Relaxed point defects in GeCu2TeS2 (Cc)

Each is one defect in a periodic cell, named by the atoms that it adds and removes. Nearby atoms may have rearranged, and its site needn't be the most stable one. Unless it was free, the lattice is the bulk crystal's, which may come from another functional.

One S vacancy (Cu16Ge8S15Te8, charge -2), loosely relaxed in r2SCAN:
47
Lattice="-5.6106 -5.8259 6.3356 -5.6106 5.8259 6.3356 -7.919 -5.8259 -6.3988" pbc="T T T"
Cu -8.828 -3.094 -3.282
Ge -9.102 -6.696 -3.223
S -10.134 -4.785 -2.537
S -6.801 -2.808 -2.322
Cu -13.337 -2.654 -0.176
Ge -10.538 -5.199 0.034
Cu -6.716 -2.727 -0.049
Cu -10.102 -1.196 0.121
Cu -3.338 -1.197 0.129
Te -7.951 -4.81 0.738
S -11.258 -3.053 0.71
S -4.564 -2.971 0.78
S -7.927 -0.986 0.785
S -1.12 -0.976 0.753
Ge -11.532 -6.834 2.823
Cu -11.207 -3.168 2.989
Cu -4.494 -3.153 3.026
Cu -7.792 2.784 3.056
Ge -8.003 -0.979 3.198
Cu -7.917 -4.685 3.289
Cu -14.629 -4.554 3.347
Cu -11.219 1.247 3.307
Cu -4.426 1.222 3.314
S -15.868 -2.713 3.777
Te -9.06 -6.854 3.928
Te -15.657 -6.84 3.896
S -5.715 -4.833 3.942
S -9.056 -2.845 3.926
Te -12.268 -1.016 3.884
Te -5.523 -0.996 3.928
S -9.027 1.056 3.943
S -5.656 2.994 3.944
S -12.451 -4.831 4.018
Cu -15.222 -3.207 5.795
Cu -8.888 -2.659 6.187
Ge -12.415 -4.832 6.341
Ge -5.672 -4.814 6.336
Cu -6.117 -1.19 6.33
Cu -12.335 -1.095 6.445
Ge -9.074 1.041 6.389
Te -9.98 -4.784 7.117
Te -16.755 -4.73 7.079
S -13.443 -2.963 7.092
S -10.154 -0.972 7.113
S -6.804 -3.048 7.177
Te -6.6 1.099 7.16
Ge -10.192 -0.998 9.542

One Te vacancy (Cu16Ge8S16Te7, charge -2), loosely relaxed in r2SCAN:
47
Lattice="-5.6106 -5.8259 6.3356 -5.6106 5.8259 6.3356 -7.919 -5.8259 -6.3988" pbc="T T T"
Ge -9.152 -6.703 -3.317
S -10.093 -4.723 -2.771
S -6.889 -2.92 -2.336
Cu -9.829 -8.27 -0.264
Ge -10.738 -4.923 -0.199
Cu -6.788 -2.815 -0.038
Cu -9.842 -1.513 -0.046
Ge -13.273 -10.588 0.169
Cu -13.538 -7.067 0.155
Cu -3.424 -1.209 0.157
Te -8.109 -4.846 0.709
S -4.615 -3 0.798
S -11.382 -2.817 0.771
S -7.894 -0.961 0.769
S -1.226 -0.917 0.772
S -11.439 -7.352 0.99
Cu -14.458 -8.815 2.798
Cu -11.151 -3.154 3.007
Cu -7.701 2.714 3.003
Cu -4.428 -3.152 3.069
Ge -11.332 -7.018 3.19
Cu -14.579 -4.551 3.228
Ge -7.945 -1.005 3.214
Cu -7.88 -4.653 3.258
Cu -4.427 1.182 3.266
Cu -11.167 1.207 3.627
S -12.381 -4.893 3.84
Te -12.293 -0.997 3.793
Te -15.676 -6.762 3.882
S -5.672 -4.856 3.947
S -15.791 -2.756 3.877
S -9.045 -2.841 3.916
S -8.984 1.026 3.904
S -5.609 2.985 3.946
Te -8.891 -6.898 3.968
Te -5.475 -1.017 3.975
Cu -9 -2.631 6.186
Cu -5.537 3.256 6.241
Ge -12.453 -4.838 6.255
Cu -12.462 -1.115 6.38
Ge -9.098 1.02 6.413
S -6.852 -3.069 6.956
Te -10.05 -4.779 7.051
S -13.516 -3.015 7.056
S -10.237 -0.95 7.109
Te -6.607 1.065 7.072
Ge -10.242 -0.943 9.545

One Cu vacancy (Cu15Ge8S16Te8, charge -1), loosely relaxed in r2SCAN:
47
Lattice="-5.6106 -5.8259 6.3356 -5.6106 5.8259 6.3356 -7.919 -5.8259 -6.3988" pbc="T T T"
Cu -8.941 -3.144 -3.348
Ge -9.161 -6.869 -3.19
S -6.817 -2.841 -2.454
S -10.202 -4.847 -2.435
Cu -6.693 -2.711 -0.173
Ge -13.556 -10.643 0.007
Ge -10.284 -4.82 0.031
Cu -13.532 -7.011 0.11
Cu -3.332 -1.196 0.118
Cu -10.158 -1.08 0.127
Te -7.812 -4.82 0.732
S -4.566 -2.979 0.732
S -11.317 -2.929 0.737
S -7.93 -1.006 0.746
S -11.37 -6.773 0.802
S -1.146 -0.984 0.773
Cu -4.388 -3.161 3.003
Cu -11.193 -3.129 3.013
Cu -7.772 2.659 2.984
Cu -11.237 1.195 3.14
Ge -11.38 -6.803 3.151
Ge -7.984 -1.012 3.178
Cu -7.862 -4.658 3.282
Cu -14.646 -4.619 3.265
Cu -4.48 1.16 3.316
Te -15.683 -6.869 3.891
Te -8.924 -6.887 3.907
S -12.442 -4.832 3.926
S -5.667 -4.848 3.936
S -9.059 -2.856 3.909
S -15.844 -2.822 3.871
Te -5.534 -1.067 3.946
Te -12.302 -0.998 3.858
S -9.065 0.979 3.905
S -5.674 2.969 3.934
Cu -8.92 -2.688 6.186
Cu -5.508 3.138 6.216
Ge -9.116 0.998 6.344
Ge -12.458 -4.83 6.38
Cu -12.392 -1.25 6.417
Te -16.711 -4.561 6.934
Te -9.995 -4.809 7.098
S -13.574 -3.06 7.062
S -6.8 -3.008 7.103
S -10.191 -0.999 7.086
Te -6.669 1.044 7.104
Ge -10.216 -1.008 9.537

One Ge vacancy (Cu16Ge7S16Te8, charge -2), loosely relaxed in r2SCAN:
47
Lattice="-5.6106 -5.8259 6.3356 -5.6106 5.8259 6.3356 -7.919 -5.8259 -6.3988" pbc="T T T"
Cu -8.939 -3.114 -3.375
Ge -9.113 -6.854 -3.221
S -10.182 -4.842 -2.475
S -6.804 -2.865 -2.424
Cu -10.057 -8.574 -0.239
Cu -6.522 -2.647 -0.129
Ge -10.223 -4.798 -0.001
Cu -10.114 -1.174 0.079
Cu -3.448 -1.25 0.13
Cu -13.465 -6.918 0.178
S -11.265 -6.853 0.722
Te -7.761 -4.746 0.733
S -11.329 -2.969 0.724
S -7.922 -1.017 0.723
S -1.204 -1.068 0.76
S -4.577 -2.976 0.881
Cu -11.125 -3.127 3
Cu -7.727 2.657 2.957
Cu -14.54 -4.671 3.072
Cu -4.443 -3.084 3.079
Ge -11.333 -6.862 3.164
Ge -8.032 -0.894 3.154
Cu -7.871 -4.633 3.288
Cu -11.17 1.176 3.282
Cu -4.48 1.184 3.261
S -15.775 -2.913 3.82
S -8.982 0.985 3.823
Te -8.878 -6.893 3.921
Te -15.687 -6.826 3.869
S -12.393 -4.844 3.87
S -9.019 -2.791 3.935
Te -12.271 -1.032 3.925
S -5.674 -4.855 3.962
Te -5.548 -0.984 4.007
S -5.658 2.96 3.996
Cu -8.969 -2.575 6.242
Ge -12.466 -4.828 6.337
Cu -5.612 2.955 6.328
Ge -5.758 -4.846 6.368
Cu -12.335 -1.183 6.497
Te -6.944 0.939 6.946
S -13.558 -2.984 7.029
Te -16.829 -4.804 7.068
Te -9.999 -4.768 7.063
S -6.781 -2.943 7.078
S -10.228 -0.915 7.222
Ge -10.242 -1.051 9.427

One Ge vacancy (Cu16Ge7S16Te8, charge -3, atomic moments summing to 0.8 μB), loosely relaxed in r2SCAN:
47
Lattice="-5.6106 -5.8259 6.3356 -5.6106 5.8259 6.3356 -7.919 -5.8259 -6.3988" pbc="T T T"
Cu -8.93 -3.124 -3.377
Ge -9.127 -6.862 -3.216
S -10.18 -4.846 -2.474
S -6.795 -2.871 -2.425
Cu -10.067 -8.54 -0.197
Cu -13.488 -2.819 -0.085
Cu -6.507 -2.639 -0.119
Ge -10.23 -4.795 0.006
Cu -3.445 -1.261 0.138
Cu -10.127 -1.18 0.087
Cu -13.498 -6.897 0.168
S -11.301 -6.832 0.74
Te -7.764 -4.723 0.725
S -7.922 -1.01 0.709
S -4.527 -3.063 0.808
S -11.328 -2.97 0.753
S -1.205 -1.064 0.753
Cu -11.142 -3.14 3.026
Cu -4.423 -3.101 3.02
Cu -7.734 2.651 2.965
Cu -14.572 -4.658 3.101
Ge -8.011 -0.905 3.149
Ge -11.339 -6.861 3.167
Cu -7.867 -4.639 3.283
Cu -11.177 1.153 3.277
Cu -4.475 1.18 3.266
S -8.983 0.961 3.812
Te -8.887 -6.896 3.909
Te -15.693 -6.848 3.888
S -12.422 -4.854 3.887
S -5.66 -4.851 3.934
S -15.792 -2.894 3.87
S -9.021 -2.798 3.927
Te -12.292 -1.038 3.94
Te -5.543 -1.013 3.977
S -5.656 2.967 3.982
Cu -8.958 -2.575 6.236
Ge -12.459 -4.827 6.339
Ge -5.765 -4.843 6.348
Cu -12.336 -1.167 6.525
S -13.552 -2.984 7.032
Te -6.92 1.014 6.987
Te -16.836 -4.799 7.058
Te -9.994 -4.769 7.056
S -6.78 -2.938 7.076
S -10.212 -0.912 7.208
Ge -10.227 -1.059 9.417

One interstitial S atom (Cu16Ge8S17Te8, charge -2), loosely relaxed in r2SCAN:
49
Lattice="-5.6106 -5.8259 6.3356 -5.6106 5.8259 6.3356 -7.919 -5.8259 -6.3988" pbc="T T T"
Cu -9.041 -3.125 -3.287
Ge -9.097 -6.811 -3.069
S -6.897 -2.921 -2.496
S -10.237 -4.839 -2.422
Cu -10.1 -8.5 -0.208
Cu -6.742 -2.664 -0.232
Ge -10.189 -4.815 0.012
Cu -13.507 -6.977 0.089
Cu -10.189 -1.189 0.122
Cu -3.156 -1.028 0.071
Ge -13.68 -10.637 0.212
S -4.517 -2.72 0.242
S -11.328 -6.805 0.701
S -11.358 -3.011 0.701
S -7.966 -0.976 0.684
Te -7.686 -4.798 0.781
S -1.122 -1.007 1.012
Cu -4.129 -2.568 2.488
Cu -11.303 -3.177 2.96
Cu -7.771 2.673 2.995
Ge -11.415 -6.915 3.141
Ge -7.999 -0.91 3.112
Cu -14.634 -4.649 3.233
Cu -4.523 1.138 3.316
Cu -11.143 1.194 3.274
Cu -7.938 -4.538 3.363
S -9.139 -2.751 3.727
Te -8.943 -6.835 3.781
Te -15.732 -6.846 3.923
S -12.469 -4.882 3.891
S -15.819 -2.811 3.853
Te -5.569 -1.106 3.925
Te -12.243 -1.015 3.926
S -8.979 0.973 3.889
S -5.677 2.957 3.893
S -6.215 -5.363 4.575
Cu -8.717 -2.888 5.932
Cu -5.581 3.113 6.167
Ge -12.485 -4.837 6.294
Cu -12.315 -1.251 6.454
Ge -9.313 0.906 6.713
S -10.078 -1.349 6.849
S -13.579 -3.013 7.029
Te -16.802 -4.768 7.079
Te -10.013 -4.77 7.085
Te -6.735 1.04 7.088
S -6.809 -2.927 7.179
S -10.412 1.13 8.672
Ge -10.197 -1.023 9.347

One interstitial Te atom (Cu16Ge8S16Te9, charge -2), loosely relaxed in r2SCAN:
49
Lattice="-5.6106 -5.8259 6.3356 -5.6106 5.8259 6.3356 -7.919 -5.8259 -6.3988" pbc="T T T"
Cu -8.919 -3.146 -3.23
Ge -9.121 -6.78 -3.139
S -10.261 -4.808 -2.455
S -6.786 -2.756 -2.395
Cu -10.14 -8.448 -0.201
Cu -6.685 -2.748 -0.099
Ge -10.433 -4.669 -0.038
Cu -13.561 -7.028 0.128
Ge -13.648 -10.665 0.164
Cu -13.608 -2.622 0.152
Cu -10.015 -1.106 0.239
Cu -3.555 -1.123 0.24
Te -7.999 -4.847 0.637
S -11.419 -2.781 0.622
S -11.375 -6.812 0.681
S -4.583 -3.07 0.799
S -1.346 -0.936 0.879
S -7.929 -1.162 1.047
Cu -10.962 -2.981 2.822
Ge -11.345 -6.741 3.038
Cu -4.427 -3.206 3.081
Cu -7.574 2.812 3.076
Cu -7.714 -4.83 3.257
S -12.246 -4.732 3.343
Ge -7.944 -1.13 3.288
Cu -4.589 1.218 3.334
Cu -14.52 -4.598 3.393
Cu -11.172 1.262 3.358
S -8.951 -3.07 3.81
S -8.921 1.089 3.793
S -15.79 -2.838 3.88
Te -12.221 -1.027 3.895
Te -8.942 -6.9 4.001
Te -15.511 -6.819 4.034
Te -5.49 -1.08 4.009
S -5.627 -4.849 4.215
S -5.666 2.91 4.317
Cu -13.448 -1.418 6.042
Ge -12.815 -5.05 6.076
Cu -8.7 -3.152 6.055
Ge -8.946 1.141 6.134
S -9.576 -1.032 6.171
Te -10.303 -4.76 7.135
Te -16.777 -4.741 7.146
S -13.823 -3.249 7.214
S -6.782 -3.001 7.231
Te -6.678 1.005 7.233
Te -11.309 -1.12 7.772
Ge -10.12 -1.067 10.037

One interstitial Ge atom (Cu16Ge9S16Te8, charge +2), loosely relaxed in r2SCAN:
49
Lattice="-5.6106 -5.8259 6.3356 -5.6106 5.8259 6.3356 -7.919 -5.8259 -6.3988" pbc="T T T"
Cu -8.958 -3.13 -3.324
Ge -9.174 -6.8 -3.173
S -10.214 -4.797 -2.425
S -6.865 -2.843 -2.444
Cu -10.81 -8.259 -0.358
Cu -6.659 -2.621 -0.199
Cu -13.311 -2.661 -0.14
Ge -10.305 -4.73 -0.014
Cu -3.218 -1.28 0.119
Cu -10.134 -1.092 0.06
S -4.585 -2.942 0.721
S -11.738 -6.503 0.768
Te -7.799 -4.737 0.756
S -11.26 -2.876 0.791
S -7.971 -1.017 0.755
S -1.073 -1.014 0.787
Ge -8.911 -7.659 0.947
Cu -4.471 -3.159 3.004
Cu -11.182 -3.133 3.047
Ge -11.5 -6.793 3.128
Ge -8 -1.007 3.181
Cu -4.421 1.203 3.213
Cu -14.668 -4.598 3.25
Cu -7.861 -4.61 3.302
Cu -11.281 1.185 3.273
Cu -7.646 2.555 3.349
Te -8.957 -6.893 3.777
S -15.9 -2.821 3.845
Te -15.655 -6.831 3.874
S -12.476 -4.8 3.924
S -9.07 -2.831 3.93
Te -12.332 -1.038 3.939
Te -5.538 -0.996 3.863
S -5.685 -4.833 3.951
S -9.105 0.952 3.962
S -5.533 2.986 4.015
Cu -8.866 -2.629 6.18
Ge -12.242 -5.094 6.268
Cu -5.961 -1.178 6.337
Ge -5.7 -4.817 6.375
Ge -9.116 1.052 6.36
Cu -12.265 -1.118 6.495
Te -9.798 -4.872 7.001
Te -16.774 -4.694 7.074
S -10.079 -0.948 7.117
Te -6.695 1.124 7.103
S -6.824 -3.023 7.152
S -12.709 -3.204 7.43
Ge -10.182 -0.962 9.56

Te in place of one Cu atom (Cu15Ge8S16Te9, charge +3), relaxed in r2SCAN:
48
Lattice="-5.6106 -5.8259 6.3356 -5.6106 5.8259 6.3356 -7.919 -5.8259 -6.3988" pbc="T T T"
Ge -9.095 -6.803 -3.163
S -10.162 -4.798 -2.471
S -6.798 -2.845 -2.44
Cu -13.318 -2.605 -0.3
Cu -9.961 -8.397 -0.233
Cu -6.618 -2.633 -0.201
Ge -10.075 -4.643 -0.077
Cu -3.338 -1.175 0.13
Cu -10.133 -1.107 0.063
Te -13.537 -7.436 0.616
S -10.926 -6.592 0.746
Te -7.67 -4.738 0.729
S -11.289 -2.928 0.703
S -4.528 -2.953 0.785
S -1.154 -1.085 0.778
S -7.978 -1.028 0.781
Cu -14.489 -8.929 2.892
Cu -11.207 -3.168 2.964
Cu -7.815 2.692 3.031
Cu -4.449 -3.111 3.058
Ge -11.312 -6.783 3.246
Cu -14.637 -4.547 3.217
Ge -8.074 -1.018 3.22
Cu -11.249 1.199 3.206
Cu -7.837 -4.655 3.254
Cu -4.462 1.182 3.383
Te -15.609 -6.815 3.852
S -5.664 -4.868 3.915
S -12.453 -4.823 3.934
S -9.101 -2.924 3.888
S -15.834 -2.786 3.863
Te -12.247 -1.03 3.875
S -9.081 1.029 3.929
S -5.662 3.014 3.864
Te -8.856 -6.844 3.955
Te -5.539 -1.011 3.98
Cu -9.317 -2.757 6.107
Ge -5.692 -5.023 6.29
Ge -9.156 1.009 6.322
Ge -12.59 -4.855 6.352
Cu -12.376 -1.204 6.403
Te -16.786 -4.663 6.993
S -7.254 -3.487 7.036
S -13.564 -2.973 7.101
S -10.206 -0.977 7.117
Te -6.666 1.196 7.083
Te -10.171 -4.916 7.186
Ge -10.159 -0.997 9.503

Cu in place of one S atom (Cu17Ge8S15Te8, charge +1), loosely relaxed in r2SCAN:
48
Lattice="-5.6106 -5.8259 6.3356 -5.6106 5.8259 6.3356 -7.919 -5.8259 -6.3988" pbc="T T T"
Cu -8.886 -3.198 -3.375
Ge -9.181 -6.795 -3.149
S -10.173 -4.819 -2.394
S -6.795 -2.867 -2.433
Cu -10.023 -8.436 -0.194
Cu -6.661 -2.766 -0.133
Cu -10.05 -1.046 0.019
Cu -13.441 -7.007 0.1
Cu -3.371 -1.203 0.081
Ge -10.414 -4.501 0.175
Te -7.846 -4.852 0.634
S -4.542 -2.993 0.746
S -11.282 -6.736 0.768
S -7.924 -1.073 0.752
S -1.215 -0.891 0.787
Cu -11.717 -2.665 1.069
Cu -4.367 -3.15 3.009
Cu -7.77 2.63 2.957
Ge -11.316 -6.879 3.121
Cu -7.793 -4.719 3.186
Ge -7.935 -1.031 3.182
Cu -11.2 1.195 3.244
Cu -14.641 -4.684 3.288
Cu -4.413 1.121 3.308
Cu -11.044 -3.27 3.357
Te -12.242 -1.095 3.693
Te -15.682 -6.955 3.869
Te -8.868 -6.909 3.885
S -12.424 -4.928 3.901
S -5.637 -4.83 3.899
S -15.802 -2.852 3.89
S -8.932 -2.923 3.931
Te -5.5 -1.068 3.943
S -9.018 0.959 3.899
S -5.647 2.928 3.855
Cu -5.95 3.239 6.023
Cu -8.879 -2.695 6.212
Ge -5.705 -4.775 6.343
Cu -12.336 -1.221 6.311
Ge -9.06 1.015 6.34
Ge -12.463 -4.875 6.358
Te -16.783 -4.732 7.04
S -13.522 -3.003 7.016
S -10.147 -0.968 7.049
Te -10.008 -4.807 7.09
S -6.766 -2.949 7.11
Te -6.577 1.06 7.14
Ge -10.225 -1.004 9.492

Cu in place of one S atom (Cu17Ge8S15Te8, charge -1), loosely relaxed in r2SCAN:
48
Lattice="-5.6106 -5.8259 6.3356 -5.6106 5.8259 6.3356 -7.919 -5.8259 -6.3988" pbc="T T T"
Cu -8.838 -3.056 -3.275
Ge -9.076 -6.719 -3.239
S -10.12 -4.774 -2.549
S -6.83 -2.886 -2.251
Cu -13.319 -2.649 -0.192
Ge -10.375 -5.075 -0.097
Cu -6.708 -2.683 0.007
Cu -10.088 -1.151 0.12
Cu -3.329 -1.169 0.127
Cu -11.537 -7.001 0.548
Te -7.886 -4.815 0.727
S -11.229 -3.044 0.668
S -1.117 -0.986 0.736
S -4.548 -2.942 0.797
S -7.934 -0.962 0.822
Ge -11.523 -6.999 2.916
Cu -11.194 -3.2 2.95
Cu -4.461 -3.16 3.038
Cu -7.787 2.791 3.031
Ge -7.958 -0.975 3.25
Cu -7.919 -4.686 3.283
Cu -14.587 -4.576 3.297
Cu -11.205 1.22 3.317
Cu -4.427 1.218 3.325
S -15.819 -2.75 3.759
Te -9.058 -6.861 3.918
Te -15.657 -6.81 3.911
S -12.412 -4.894 3.934
S -5.711 -4.841 3.939
S -9.048 -2.84 3.919
Te -12.242 -1.051 3.851
S -5.655 2.999 3.933
Te -5.445 -1.016 4.013
S -9.011 1.059 3.957
Cu -15.405 -2.922 5.903
Cu -8.927 -2.651 6.177
Ge -12.445 -4.841 6.309
Ge -5.695 -4.815 6.341
Cu -6.084 -1.248 6.414
Cu -12.326 -1.132 6.411
Ge -9.079 1.056 6.392
Te -10.018 -4.778 7.12
Te -16.777 -4.659 7.086
S -13.48 -2.961 7.065
S -10.162 -0.96 7.114
Te -6.6 1.092 7.136
S -6.877 -3.09 7.2
Ge -10.193 -0.997 9.536

Cu in place of one S atom (Cu17Ge8S15Te8, charge -3), loosely relaxed in r2SCAN:
48
Lattice="-5.6106 -5.8259 6.3356 -5.6106 5.8259 6.3356 -7.919 -5.8259 -6.3988" pbc="T T T"
Cu -8.825 -3.025 -3.276
Ge -9.042 -6.739 -3.248
S -10.061 -4.778 -2.534
S -6.771 -2.856 -2.39
Cu -13.333 -2.692 -0.19
Ge -10.29 -5.07 -0.073
Cu -6.619 -2.695 -0.134
Cu -10.213 -1.143 0.094
Cu -3.345 -1.125 0.083
Cu -11.667 -6.89 0.4
S -7.991 -1.002 0.408
Te -7.806 -4.761 0.707
S -11.23 -3.07 0.66
S -1.121 -1.01 0.714
S -4.581 -2.839 0.891
Ge -11.493 -6.95 2.783
Cu -11.059 -3.17 2.94
Cu -4.435 -3.092 3.142
Cu -7.807 2.734 3.075
Ge -7.736 -0.893 3.185
Cu -14.557 -4.633 3.314
Cu -7.906 -4.63 3.262
Cu -11.159 1.203 3.308
Cu -4.392 1.142 3.41
S -15.732 -2.786 3.761
Te -12.21 -1.062 3.841
Te -15.725 -6.825 3.897
Te -9.047 -6.835 3.862
S -12.358 -4.85 3.862
S -5.705 -4.819 3.938
S -8.979 -2.757 3.937
S -5.651 2.947 3.932
S -9.031 1.031 4.118
Te -5.172 -1.056 4.468
Cu -15.393 -2.902 5.921
Ge -12.51 -4.924 6.215
Cu -9.049 -2.668 6.193
Ge -5.726 -4.813 6.344
Cu -12.386 -1.168 6.4
Ge -9.182 1.129 6.436
Cu -6.221 -1.292 6.694
Te -16.795 -4.664 7.07
S -13.479 -3.015 7.084
S -10.205 -0.941 7.092
Te -10.134 -4.828 7.183
S -7.028 -3.208 7.237
Te -6.715 1.104 7.168
Ge -10.246 -1.007 9.505

Cu in place of one Te atom (Cu17Ge8S16Te7, charge +1), loosely relaxed in r2SCAN:
48
Lattice="-5.6106 -5.8259 6.3356 -5.6106 5.8259 6.3356 -7.919 -5.8259 -6.3988" pbc="T T T"
Cu -8.998 -3.06 -3.339
Ge -9.141 -6.783 -3.229
S -6.821 -2.86 -2.533
S -10.214 -4.793 -2.431
Cu -10.026 -8.445 -0.168
Cu -6.704 -2.69 -0.217
Ge -10.239 -4.861 -0.027
Ge -13.341 -10.628 0.086
Cu -13.55 -7.036 0.123
Cu -10.034 -1.404 0.118
Cu -3.355 -1.179 0.114
Te -7.764 -4.814 0.699
S -7.949 -0.968 0.746
S -11.371 -6.841 0.757
S -11.383 -3.08 0.762
S -4.599 -2.942 0.751
S -1.164 -0.933 0.804
Cu -11.156 -3.169 3.046
Cu -4.44 -3.152 3.02
Cu -7.735 2.72 2.979
Ge -11.337 -6.824 3.157
Ge -7.974 -0.991 3.197
Cu -11.181 1.235 3.18
Cu -14.643 -4.609 3.271
Cu -7.829 -4.624 3.253
Cu -4.486 1.185 3.304
Te -12.25 -0.972 3.758
S -9.042 1.025 3.812
Te -8.89 -6.851 3.906
S -12.452 -4.842 3.889
S -15.835 -2.808 3.896
S -9.035 -2.848 3.911
Te -15.758 -6.771 4.001
S -5.666 -4.828 3.984
Te -5.529 -1.038 3.962
S -5.68 2.975 3.962
Cu -8.878 -2.683 6.201
Cu -5.578 3.139 6.25
Ge -12.462 -4.849 6.299
Cu -12.403 -1.242 6.347
Ge -9.174 1.011 6.355
Cu -16.682 -4.932 7.028
S -13.603 -3.048 7.031
Te -10.022 -4.779 7.091
S -6.756 -3.058 7.119
S -10.213 -1.026 7.101
Te -6.718 1.026 7.115
Ge -10.274 -0.981 9.548

Cu in place of one Te atom (Cu17Ge8S16Te7, charge -1), loosely relaxed in r2SCAN:
48
Lattice="-5.6106 -5.8259 6.3356 -5.6106 5.8259 6.3356 -7.919 -5.8259 -6.3988" pbc="T T T"
Ge -9.497 -7.106 -3.322
Cu -8.99 -3.237 -3.324
S -6.793 -2.922 -2.55
S -10.256 -4.918 -2.31
Cu -6.647 -2.669 -0.234
Ge -13.306 -10.693 -0.058
Ge -10.235 -4.81 -0.001
Cu -10.011 -8.437 0.119
Cu -13.599 -6.982 0.148
Cu -10.002 -1.36 0.096
Cu -3.26 -1.104 0.086
S -0.997 -0.862 0.429
Te -7.752 -4.766 0.734
S -7.915 -0.936 0.741
S -11.395 -6.777 0.81
S -11.346 -3.015 0.796
S -4.528 -2.847 0.763
Cu -4.386 -3.12 3.046
Cu -11.231 1.119 3.022
Cu -11.212 -3.079 3.102
Cu -7.783 2.694 3.056
Ge -11.395 -6.81 3.19
Ge -7.992 -0.986 3.198
Cu -14.688 -4.626 3.34
Cu -7.864 -4.625 3.263
Cu -4.469 1.166 3.318
Te -12.463 -0.978 3.753
S -9.107 0.997 3.8
Te -15.735 -6.89 3.942
Te -8.935 -6.841 3.877
S -12.474 -4.79 3.928
S -5.667 -4.812 3.851
S -9.051 -2.837 3.918
S -5.67 2.964 3.876
Te -5.552 -1.029 3.972
S -16.007 -3.093 4.335
Cu -5.461 3.123 6.149
Cu -8.822 -2.655 6.212
Ge -12.43 -4.784 6.339
Cu -12.359 -1.164 6.332
Ge -9.145 1.075 6.362
Cu -16.646 -4.867 6.813
Te -9.965 -4.757 7.1
S -6.69 -3.092 7.109
S -13.501 -2.956 7.109
S -10.147 -0.975 7.074
Te -6.694 1.118 7.162
Ge -10.262 -0.972 9.514

Cu in place of one Ge atom (Cu17Ge7S16Te8, charge -3), loosely relaxed in r2SCAN:
48
Lattice="-5.6106 -5.8259 6.3356 -5.6106 5.8259 6.3356 -7.919 -5.8259 -6.3988" pbc="T T T"
Cu -8.93 -3.139 -3.373
Ge -9.157 -6.862 -3.22
S -10.189 -4.843 -2.451
S -6.807 -2.859 -2.425
Cu -10.072 -8.515 -0.184
Cu -13.398 -2.783 -0.175
Cu -6.607 -2.633 -0.121
Ge -10.244 -4.79 0.017
Cu -13.471 -6.949 0.131
Cu -10.138 -1.144 0.078
Cu -3.36 -1.227 0.174
Te -7.778 -4.74 0.726
S -4.549 -3.038 0.712
S -1.153 -1.075 0.717
S -7.938 -0.973 0.715
S -11.291 -6.823 0.757
S -11.297 -2.943 0.777
Cu -4.417 -3.119 2.953
Cu -7.788 2.657 3.007
Cu -11.157 -3.141 3.056
Ge -11.352 -6.839 3.182
Cu -14.617 -4.631 3.213
Ge -8.008 -0.911 3.189
Cu -7.857 -4.635 3.284
Cu -11.202 1.151 3.3
Cu -4.472 1.187 3.3
Te -15.698 -6.864 3.877
Te -8.896 -6.872 3.925
S -12.44 -4.836 3.932
S -5.645 -4.827 3.893
S -15.844 -2.87 3.898
S -9.029 -2.81 3.93
Te -12.319 -1.04 3.931
Te -5.542 -1.036 3.949
S -9.021 0.971 3.941
S -5.666 2.999 3.926
Cu -8.907 -2.643 6.226
Ge -5.758 -4.837 6.332
Cu -9.154 0.921 6.276
Ge -12.454 -4.826 6.355
Cu -12.374 -1.186 6.499
Te -16.834 -4.776 7.074
Te -9.994 -4.788 7.083
S -13.566 -2.999 7.064
S -6.768 -2.935 7.086
S -10.197 -0.955 7.105
Te -6.716 1.033 7.097
Ge -10.219 -1.019 9.394

Cu in place of one Ge atom (Cu17Ge7S16Te8, charge -2, atomic moments summing to 0.8 μB), loosely relaxed in r2SCAN:
48
Lattice="-5.6106 -5.8259 6.3356 -5.6106 5.8259 6.3356 -7.919 -5.8259 -6.3988" pbc="T T T"
Cu -8.931 -3.128 -3.368
Ge -9.139 -6.853 -3.209
S -10.191 -4.834 -2.461
S -6.813 -2.855 -2.415
Cu -10.064 -8.538 -0.202
Cu -13.435 -2.771 -0.157
Cu -6.619 -2.636 -0.113
Ge -10.236 -4.802 0.008
Cu -13.461 -6.954 0.126
Cu -3.371 -1.252 0.135
Cu -10.125 -1.159 0.087
S -11.281 -6.843 0.745
Te -7.773 -4.753 0.731
S -11.303 -2.955 0.744
S -4.565 -3.038 0.723
S -7.938 -0.977 0.749
S -1.182 -1.059 0.76
Cu -11.149 -3.134 3.02
Cu -4.431 -3.096 2.965
Cu -7.777 2.666 2.99
Ge -11.347 -6.847 3.178
Cu -14.604 -4.647 3.226
Ge -8.02 -0.907 3.208
Cu -7.853 -4.628 3.288
Cu -11.196 1.181 3.287
Cu -4.475 1.189 3.286
Te -15.698 -6.857 3.883
Te -8.89 -6.87 3.919
S -12.418 -4.832 3.909
S -5.647 -4.819 3.913
S -15.831 -2.876 3.866
S -9.033 -2.812 3.936
Te -12.296 -1.032 3.919
S -5.665 2.993 3.94
Te -5.548 -1.013 3.955
S -9.019 0.999 3.951
Cu -8.924 -2.653 6.231
Cu -9.157 0.926 6.27
Ge -12.458 -4.83 6.351
Ge -5.752 -4.827 6.354
Cu -12.367 -1.192 6.481
Te -16.822 -4.788 7.073
Te -10.003 -4.808 7.08
S -13.562 -2.997 7.056
S -6.775 -2.93 7.091
S -10.202 -0.959 7.128
Te -6.718 1.008 7.084
Ge -10.227 -1.013 9.412
